Relaxed point defects in Sb4Te3Se3 (Cm)

Each is one defect in a periodic cell, named by the atoms that it adds and removes. Nearby atoms may have rearranged, and its site needn't be the most stable one. Unless it was free, the lattice is the bulk crystal's, which may come from another functional.

Ge in place of one Sb atom (GeSb19Se15Te15, charge +1), relaxed in r2SCAN+rVV10:
50
Lattice="-0.8601 -8.3176 7.1477 -10.1218 6.2382 0.0153 -9.2617 -6.2382 -7.1324" pbc="T T T"
Sb -19.312 -0.031 -7.006
Se -17.671 -2.135 -5.698
Te -11.44 -6.293 -4.999
Te -11.351 -2.089 -5.012
Sb -15.952 -4.196 -4.355
Sb -15.953 0.003 -4.323
Sb -9.899 -8.359 -3.599
Sb -9.752 -4.115 -3.575
Sb -9.776 -0.029 -3.591
Te -14.385 -2.109 -2.935
Te -14.424 2.097 -2.908
Te -14.371 -6.27 -2.811
Se -8.126 -2.13 -2.248
Se -7.984 -6.203 -2.114
Se -18.091 -4.18 -2.121
Te -11.794 -4.184 -1.363
Te -11.749 -0.018 -1.369
Te -11.785 -8.366 -1.338
Te -11.671 4.089 -1.278
Ge -6.251 0.473 -1.018
Sb -6.6 -4.262 -0.822
Sb -6.366 -8.374 -0.722
Sb -16.521 -6.197 -0.626
Sb -10.067 -10.396 0.006
Sb -10.125 -6.244 0.049
Sb -10.134 -2.161 -0.046
Sb -10.043 2.016 -0.026
Se -5.024 -6.224 0.55
Se -4.957 2.139 0.554
Se -15.087 -8.341 0.676
Se -15.089 -4.131 0.671
Se -5.961 -1.467 0.698
Se -8.069 -0.209 1.241
Se -8.447 -12.493 1.449
Se -8.446 -8.318 1.394
Se -8.541 -4.244 1.363
Te -2.096 -4.196 2.138
Te -12.251 -6.232 2.171
Te -12.199 -2.072 2.151
Sb -6.691 -6.247 2.716
Sb -6.76 -10.376 2.822
Sb -6.726 -2.169 3.245
Sb -10.633 -4.212 3.54
Sb -10.58 -0.061 3.568
Te -5.108 -8.321 4.162
Te -5.042 -4.266 4.267
Se -8.91 -6.17 4.962
Se -8.921 -2.009 5.157
Te -2.38 -6.297 5.75
Sb -7.213 -4.141 6.523

Ge in place of one Sb atom (GeSb39Se30Te30, charge -1), relaxed in r2SCAN+rVV10:
100
Lattice="-1.7202 0 14.2954 10.1218 -10.397 -0.0153 10.1218 10.397 -0.0153" pbc="T T T"
Sb 10.137 -2.06 0.016
Sb 10.141 2.057 0.014
Se 5.073 -4.166 0.622
Se 15.19 -2.087 0.612
Se 5.07 -0.006 0.624
Se 15.191 2.074 0.61
Se 5.07 4.154 0.625
Se 11.766 -8.318 1.386
Se 11.768 -4.155 1.389
Se 11.779 -0.002 1.405
Se 11.771 4.156 1.389
Se 11.768 8.315 1.386
Te 8.078 -6.208 2.13
Te 18.199 0.011 2.112
Te 8.077 6.23 2.128
Te 8.112 -2.003 2.166
Te 8.113 2.022 2.168
Sb 13.46 -6.231 2.764
Sb 13.443 -2.068 2.763
Sb 3.33 0.004 2.772
Sb 13.446 2.075 2.761
Sb 13.461 6.239 2.76
Sb 9.64 -4.112 3.546
Ge 9.618 -0.003 3.543
Sb 9.64 4.112 3.543
Sb 9.653 8.307 3.55
Sb 9.653 -8.308 3.552
Te 15.019 -4.165 4.19
Te 4.903 -2.083 4.206
Te 15.022 -0.01 4.191
Te 4.903 2.068 4.208
Te 15.02 4.147 4.189
Se 11.359 -6.238 4.977
Se 11.368 -2.063 4.973
Se 1.23 0.004 4.984
Se 11.374 2.076 4.975
Se 11.363 6.248 4.977
Te 7.656 -4.139 5.744
Te 7.713 0.004 5.674
Te 7.656 4.149 5.744
Te 7.663 8.317 5.75
Te 7.661 -8.307 5.751
Sb 12.936 -4.126 6.395
Sb 2.842 -2.095 6.427
Sb 12.95 -0.003 6.398
Sb 2.841 2.089 6.43
Sb 12.936 4.12 6.393
Sb 9.295 -6.227 7.122
Sb 9.288 -2.054 7.093
Sb -0.829 -0.004 7.136
Sb 9.287 2.045 7.09
Sb 9.297 6.22 7.12
Se 14.337 2.074 7.75
Se 4.213 -4.155 7.773
Se 14.336 -2.086 7.751
Se 4.213 -0.003 7.777
Se 4.21 4.147 7.772
Se 10.907 -8.315 8.53
Se 10.915 -4.163 8.533
Se 10.913 0.001 8.531
Se 10.918 4.164 8.535
Se 10.908 8.315 8.529
Te 7.218 -6.218 9.273
Te 7.222 -2.06 9.27
Te 17.34 0.01 9.255
Te 7.223 2.078 9.267
Te 7.218 6.237 9.272
Sb 12.598 -6.226 9.893
Sb 12.601 -2.069 9.911
Sb 2.483 0.005 9.917
Sb 12.604 2.078 9.909
Sb 12.603 6.235 9.891
Sb 8.791 -8.314 10.698
Sb 8.79 -4.145 10.701
Sb 8.794 0 10.705
Sb 8.792 4.142 10.696
Sb 8.793 8.312 10.696
Te 14.161 -4.167 11.341
Te 14.161 -0.009 11.341
Te 14.165 4.152 11.342
Te 4.038 -2.083 11.365
Te 4.039 2.072 11.363
Se 10.494 -6.234 12.121
Se 10.505 -2.075 12.119
Se 0.371 0.004 12.135
Se 10.506 2.083 12.117
Se 10.495 6.24 12.12
Te 6.801 -8.31 12.9
Te 6.802 -4.138 12.902
Te 6.796 0.009 12.908
Te 6.806 4.149 12.901
Te 6.802 8.32 12.897
Sb 12.097 -4.155 13.559
Sb 1.979 -2.09 13.569
Sb 12.068 -0.005 13.582
Sb 1.98 2.081 13.571
Sb 12.099 4.146 13.555
Sb 8.425 -6.229 14.275
Sb -1.689 -0.003 14.292
Sb 8.426 6.223 14.272

Ge in place of one Sb atom (GeSb19Se15Te15, charge -1), relaxed in HSE06:
50
Lattice="-0.8601 -8.3176 7.1477 -10.1218 6.2382 0.0153 -9.2617 -6.2382 -7.1324" pbc="T T T"
Se -17.716 -2.103 -5.747
Te -11.313 -6.223 -4.963
Te -11.296 -2.034 -4.946
Sb -15.978 -4.119 -4.343
Sb -15.973 0.018 -4.349
Sb -9.784 -8.344 -3.561
Sb -9.803 -4.13 -3.565
Ge -9.795 -0.025 -3.569
Te -14.428 -6.244 -2.95
Te -14.428 -2.08 -2.951
Te -14.421 2.072 -2.943
Se -8.039 -6.213 -2.112
Se -18.167 -4.13 -2.105
Se -8.027 -2.042 -2.115
Te -11.719 -4.156 -1.351
Te -11.668 0.005 -1.409
Te -11.714 4.15 -1.361
Te -11.717 -8.321 -1.34
Sb -6.499 -8.368 -0.702
Sb -16.598 -6.299 -0.696
Sb -6.492 -4.206 -0.737
Sb -6.484 -0.057 -0.731
Sb -20.187 -8.306 0.032
Sb -10.08 -6.234 0.046
Sb -10.072 -2.041 -0.025
Sb -10.081 2.061 -0.027
Sb -10.087 -10.374 0.06
Se -15.179 -8.278 0.649
Se -5.074 -6.229 0.619
Se -5.061 -2.06 0.624
Se -5.069 2.095 0.622
Se -15.196 -4.135 0.652
Se -8.464 -12.503 1.381
Se -8.458 -8.349 1.389
Se -8.455 -4.192 1.38
Se -8.464 -0.026 1.372
Te -12.158 -6.283 2.206
Te -2.055 -4.157 2.155
Te -12.177 -2.078 2.174
Sb -6.715 -10.369 2.794
Sb -6.724 -6.213 2.766
Sb -6.705 -2.056 2.777
Sb -10.665 -4.218 3.56
Sb -10.647 -0.024 3.588
Te -5.165 -8.325 4.185
Te -5.17 -4.168 4.178
Se -8.882 -6.209 5.038
Se -8.894 -2.043 5.041
Te -2.453 -6.238 5.789
Sb -7.352 -4.239 6.423

Ge in place of one Sb atom (GeSb19Se15Te15, atomic moments summing to 0.7 μB), relaxed in HSE06:
50
Lattice="-0.8601 -8.3176 7.1477 -10.1218 6.2382 0.0153 -9.2617 -6.2382 -7.1324" pbc="T T T"
Se -17.723 -2.1 -5.752
Te -11.31 -6.212 -4.959
Te -11.28 -2.011 -4.925
Sb -15.965 -4.136 -4.335
Sb -15.964 -0.005 -4.347
Sb -9.786 -8.345 -3.569
Sb -9.8 -4.136 -3.566
Ge -9.807 -0.008 -3.573
Te -14.431 2.083 -2.96
Te -14.425 -6.246 -2.933
Te -14.418 -2.075 -2.948
Se -8.045 -6.199 -2.113
Se -18.175 -4.132 -2.103
Se -8.028 -2.024 -2.112
Te -11.722 -8.32 -1.355
Te -11.716 -4.152 -1.355
Te -11.643 -0.001 -1.421
Te -11.707 4.136 -1.36
Sb -6.496 -8.368 -0.701
Sb -16.6 -6.3 -0.696
Sb -6.49 -4.206 -0.722
Sb -6.485 -0.063 -0.722
Sb -10.091 -10.358 0.041
Sb -20.193 -8.297 0.026
Sb -10.087 -6.223 0.028
Sb -10.064 -2.05 -0.024
Sb -10.071 2.062 -0.018
Se -5.081 -6.232 0.634
Se -5.06 -2.054 0.635
Se -5.063 2.104 0.627
Se -15.177 -8.273 0.658
Se -15.207 -4.141 0.659
Se -8.471 -12.519 1.376
Se -8.461 -8.364 1.385
Se -8.454 -4.195 1.381
Se -8.461 -0.02 1.38
Te -2.052 -4.162 2.142
Te -12.142 -6.291 2.215
Te -12.177 -2.083 2.161
Sb -6.727 -10.381 2.791
Sb -6.729 -6.211 2.772
Sb -6.704 -2.058 2.787
Sb -10.664 -4.193 3.554
Sb -10.651 -0.021 3.578
Te -5.177 -8.33 4.169
Te -5.176 -4.177 4.182
Se -8.882 -6.21 5.044
Se -8.896 -2.054 5.042
Te -2.459 -6.249 5.783
Sb -7.354 -4.238 6.421
